Relaxed structures: P4/nmm BaHfN2(001) on P63/mmc MoSe2(0001)

5 cells of BaHfN2(001) on 9 of MoSe2(0001), with [110] along [1-100]; the film is strained by +2.2% and −1.7% in the plane and +0.0% along its normal. The learned potential PET-MAD placed the film on the substrate, for up to three pairs of terminations. DFT then relaxed up to 6 Å on each side of the interface, with the rest of the substrate held and the rest of the film rigid, and the same atoms of each slab alone.

The interface (30 Ba, 30 Hf, 36 Mo, 60 N and 72 Se atoms), relaxed in r2SCAN+rVV10:
228
Lattice="0 5.733 0 -14.8948 -2.8665 0 0 0 64" pbc="T T F"
Se -13.235 -1.911 7.515
Se -14.89 0.955 7.515
Se -11.58 0.955 7.515
Se -8.27 0.955 7.515
Se -4.96 0.955 7.515
Se -1.65 0.955 7.515
Se -9.925 3.822 7.515
Se -6.615 3.822 7.515
Se -3.305 3.822 7.515
Mo -14.892 -0.956 9.169
Mo -11.582 -0.956 9.169
Mo -8.272 -0.956 9.169
Mo -13.237 1.91 9.169
Mo -9.927 1.91 9.169
Mo -6.617 1.91 9.169
Mo -3.307 1.91 9.169
Mo -4.962 4.777 9.169
Mo -1.652 4.777 9.169
Se -13.237 -1.913 10.818
Se -14.892 0.954 10.818
Se -11.582 0.954 10.818
Se -8.273 0.954 10.818
Se -4.963 0.954 10.818
Se -1.653 0.954 10.818
Se -9.928 3.821 10.818
Se -6.617 3.821 10.818
Se -3.308 3.82 10.818
Se -11.585 -0.955 14.103
Se -8.275 -0.956 14.103
Se -4.965 -0.956 14.103
Se -13.24 1.911 14.103
Se -9.93 1.911 14.103
Se -6.62 1.911 14.103
Se -3.31 1.911 14.103
Se 0 1.911 14.103
Se -1.655 4.777 14.103
Mo -13.24 -1.911 15.762
Mo -9.93 -1.911 15.762
Mo -11.585 0.955 15.762
Mo -8.275 0.955 15.762
Mo -4.965 0.955 15.762
Mo -1.655 0.955 15.762
Mo -6.62 3.822 15.762
Mo -3.31 3.822 15.762
Mo 0 3.822 15.762
Se -11.585 -0.955 17.422
Se -8.275 -0.956 17.422
Se -4.965 -0.956 17.422
Se -13.24 1.911 17.422
Se -9.93 1.911 17.422
Se -6.62 1.911 17.422
Se -3.31 1.911 17.422
Se 0 1.911 17.422
Se -1.655 4.777 17.422
Se -13.24 -1.911 20.666
Se -9.93 -1.911 20.666
Se -11.585 0.955 20.666
Se -8.275 0.955 20.666
Se -4.965 0.955 20.666
Se -1.655 0.955 20.666
Se -6.62 3.822 20.666
Se -3.31 3.822 20.666
Se 0 3.822 20.666
Mo -11.585 -0.955 22.325
Mo -8.275 -0.956 22.325
Mo -4.965 -0.956 22.325
Mo -13.24 1.911 22.325
Mo -9.93 1.911 22.325
Mo -6.62 1.911 22.325
Mo -3.31 1.911 22.325
Mo 0 1.911 22.325
Mo -1.655 4.777 22.325
Se -13.24 -1.911 23.985
Se -9.93 -1.911 23.985
Se -11.585 0.955 23.985
Se -8.275 0.955 23.985
Se -4.965 0.955 23.985
Se -1.655 0.955 23.985
Se -6.62 3.822 23.985
Se -3.31 3.822 23.985
Se 0 3.822 23.985
Se -11.59 -0.963 27.211
Se -8.279 -0.961 27.213
Se -13.251 1.905 27.213
Se -9.94 1.904 27.211
Se -6.63 1.906 27.216
Se -3.318 1.903 27.212
Se -0.006 1.906 27.216
Se -4.972 4.771 27.211
Se -1.662 4.771 27.212
Mo -13.242 -1.919 28.872
Mo -11.595 0.948 28.87
Mo -8.288 0.948 28.872
Mo -4.972 0.946 28.871
Mo -1.663 0.946 28.871
Mo -9.934 3.814 28.87
Mo -6.623 3.819 28.873
Mo -3.317 3.816 28.87
Mo -0.01 3.819 28.874
Se -11.581 -0.954 30.526
Se -8.283 -0.968 30.53
Se -13.246 1.9 30.532
Se -9.949 1.912 30.528
Se -6.629 1.896 30.522
Se -3.318 1.914 30.522
Se -0.006 1.894 30.521
Se -4.962 4.773 30.534
Se -1.672 4.771 30.535
Ba -6.224 3.374 33.649
Ba -0.257 3.376 33.647
Ba -9.191 0.482 33.658
Ba -3.237 0.463 33.666
Ba -12.186 3.345 33.662
N -12.278 0.48 34.068
N -6.318 0.464 34.068
N -0.352 0.466 34.068
N -9.288 3.348 34.068
N -3.335 3.357 34.068
Hf -12.246 0.479 36.023
Hf -6.288 0.48 36.023
Hf -0.329 0.481 36.024
Hf -9.265 3.346 36.023
Hf -3.308 3.345 36.023
N -13.737 -0.953 36.75
N -10.758 -0.955 36.748
N -13.738 1.911 36.75
N -10.758 1.913 36.747
N -7.78 1.911 36.748
N -4.8 1.913 36.747
N -1.822 1.911 36.747
N -4.8 4.778 36.75
N -1.821 4.78 36.749
N -7.779 -0.953 36.751
Hf -9.269 0.479 37.432
Hf -3.311 0.479 37.432
Hf -12.247 3.345 37.432
Hf -6.289 3.346 37.432
Hf -0.332 3.346 37.432
N -9.269 0.478 39.413
N -3.311 0.478 39.413
N -12.248 3.345 39.413
N -6.29 3.345 39.413
N -0.332 3.345 39.413
Ba -12.248 0.48 39.633
Ba -6.29 0.479 39.633
Ba -0.332 0.479 39.633
Ba -9.269 3.346 39.633
Ba -3.311 3.346 39.633
Ba -9.27 0.479 42.166
Ba -3.312 0.479 42.166
Ba -12.249 3.346 42.166
Ba -6.291 3.346 42.166
Ba -0.333 3.346 42.166
N -12.249 0.478 42.385
N -6.291 0.478 42.385
N -0.333 0.478 42.385
N -9.27 3.345 42.385
N -3.312 3.345 42.385
Hf -12.249 0.478 44.365
Hf -6.291 0.478 44.365
Hf -0.333 0.478 44.365
Hf -9.27 3.345 44.365
Hf -3.312 3.345 44.365
N -13.739 -0.954 45.078
N -10.759 -0.955 45.078
N -7.781 -0.954 45.078
N -13.738 1.911 45.078
N -10.76 1.913 45.078
N -7.78 1.911 45.078
N -4.802 1.913 45.078
N -1.822 1.911 45.078
N -4.801 4.778 45.078
N -1.823 4.779 45.078
Hf -9.27 0.48 45.791
Hf -3.312 0.48 45.791
Hf -12.249 3.346 45.791
Hf -6.291 3.346 45.791
Hf -0.333 3.346 45.791
N -9.269 0.478 47.771
N -3.311 0.478 47.771
N -12.248 3.345 47.771
N -6.29 3.345 47.771
N -0.332 3.345 47.771
Ba -12.248 0.48 47.99
Ba -6.29 0.479 47.99
Ba -0.332 0.479 47.99
Ba -9.269 3.346 47.99
Ba -3.311 3.346 47.99
Ba -9.27 0.479 50.523
Ba -3.312 0.479 50.523
Ba -12.249 3.346 50.523
Ba -6.291 3.346 50.523
Ba -0.333 3.346 50.523
N -12.249 0.478 50.743
N -6.291 0.478 50.743
N -0.333 0.478 50.743
N -9.27 3.345 50.743
N -3.312 3.345 50.743
Hf -12.248 0.477 52.719
Hf -6.29 0.477 52.719
Hf -0.332 0.477 52.719
Hf -9.268 3.344 52.719
Hf -3.311 3.344 52.719
N -13.736 -0.957 53.425
N -10.757 -0.958 53.423
N -7.778 -0.957 53.425
N -13.736 1.909 53.423
N -10.757 1.909 53.425
N -7.778 1.909 53.423
N -4.799 1.909 53.425
N -1.82 1.909 53.423
N -4.799 4.776 53.423
N -1.82 4.776 53.425
Hf -9.268 0.476 54.142
Hf -3.31 0.476 54.142
Hf -12.247 3.342 54.142
Hf -6.289 3.342 54.142
Hf -0.331 3.342 54.142
N -9.268 0.47 56.102
N -3.31 0.47 56.102
N -12.247 3.336 56.102
N -6.289 3.336 56.102
N -0.331 3.336 56.102
Ba -12.242 0.477 56.441
Ba -6.284 0.477 56.441
Ba -0.326 0.477 56.441
Ba -9.263 3.344 56.441
Ba -3.305 3.344 56.441

The strained slab of P4/nmm BaHfN2(001) alone (30 Ba, 30 Hf and 60 N atoms), relaxed in r2SCAN+rVV10:
120
Lattice="0 5.733 0 -14.8948 -2.8665 0 0 0 35.84" pbc="T T F"
Ba -9.164 0.468 6.626
Ba -3.206 0.469 6.626
Ba -12.142 3.337 6.626
Ba -6.186 3.334 6.626
Ba -0.227 3.334 6.626
N -12.279 0.48 6.914
N -6.322 0.483 6.914
N -0.364 0.483 6.914
N -9.3 3.349 6.914
N -3.341 3.347 6.914
Hf -12.239 0.477 8.875
Hf -6.281 0.477 8.875
Hf -0.324 0.477 8.875
Hf -9.26 3.344 8.875
Hf -3.302 3.344 8.875
N -13.734 -0.954 9.589
N -10.755 -0.958 9.589
N -7.776 -0.953 9.589
N -13.734 1.909 9.589
N -10.755 1.913 9.589
N -7.776 1.909 9.59
N -4.797 1.913 9.589
N -1.818 1.909 9.59
N -4.797 4.775 9.589
N -1.818 4.78 9.589
Hf -9.266 0.478 10.297
Hf -3.308 0.478 10.297
Hf -12.245 3.344 10.297
Hf -6.287 3.344 10.297
Hf -0.329 3.344 10.297
N -9.269 0.478 12.27
N -3.311 0.478 12.27
N -12.248 3.344 12.27
N -6.29 3.344 12.27
N -0.332 3.344 12.27
Ba -12.248 0.479 12.489
Ba -6.29 0.479 12.489
Ba -0.332 0.479 12.489
Ba -9.269 3.345 12.489
Ba -3.311 3.345 12.489
Ba -9.27 0.478 15.022
Ba -3.312 0.478 15.022
Ba -12.248 3.345 15.022
Ba -6.29 3.345 15.022
Ba -0.333 3.345 15.022
N -12.249 0.477 15.242
N -6.291 0.477 15.242
N -0.333 0.477 15.242
N -9.27 3.344 15.242
N -3.312 3.344 15.242
Hf -12.249 0.477 17.222
Hf -6.291 0.477 17.222
Hf -0.333 0.477 17.222
Hf -9.27 3.344 17.222
Hf -3.312 3.344 17.222
N -13.739 -0.955 17.934
N -10.759 -0.956 17.935
N -7.781 -0.955 17.934
N -13.738 1.91 17.935
N -10.76 1.912 17.934
N -7.779 1.911 17.935
N -4.802 1.912 17.934
N -1.822 1.91 17.935
N -4.801 4.777 17.935
N -1.823 4.778 17.934
Hf -9.27 0.479 18.647
Hf -3.312 0.479 18.647
Hf -12.249 3.345 18.647
Hf -6.291 3.345 18.647
Hf -0.333 3.345 18.647
N -9.269 0.478 20.627
N -3.311 0.478 20.627
N -12.248 3.344 20.627
N -6.29 3.344 20.627
N -0.332 3.344 20.627
Ba -12.248 0.479 20.847
Ba -6.29 0.479 20.847
Ba -0.332 0.479 20.847
Ba -9.269 3.345 20.847
Ba -3.311 3.345 20.847
Ba -9.27 0.478 23.38
Ba -3.312 0.478 23.38
Ba -12.248 3.345 23.38
Ba -6.29 3.345 23.38
Ba -0.333 3.345 23.38
N -12.249 0.477 23.599
N -6.291 0.477 23.599
N -0.333 0.477 23.599
N -9.27 3.344 23.599
N -3.312 3.344 23.599
Hf -12.247 0.476 25.576
Hf -6.29 0.476 25.576
Hf -0.332 0.476 25.576
Hf -9.268 3.343 25.576
Hf -3.311 3.343 25.576
N -13.736 -0.958 26.282
N -10.757 -0.958 26.28
N -7.778 -0.958 26.282
N -13.736 1.908 26.28
N -10.757 1.908 26.282
N -7.778 1.908 26.28
N -4.799 1.908 26.282
N -1.82 1.908 26.28
N -4.799 4.775 26.28
N -1.82 4.775 26.282
Hf -9.268 0.475 26.998
Hf -3.31 0.475 26.998
Hf -12.247 3.341 26.998
Hf -6.289 3.341 26.998
Hf -0.331 3.341 26.998
N -9.268 0.469 28.959
N -3.31 0.469 28.959
N -12.247 3.335 28.959
N -6.289 3.335 28.959
N -0.331 3.335 28.959
Ba -12.242 0.477 29.297
Ba -6.284 0.477 29.297
Ba -0.326 0.477 29.297
Ba -9.263 3.343 29.297
Ba -3.305 3.343 29.297
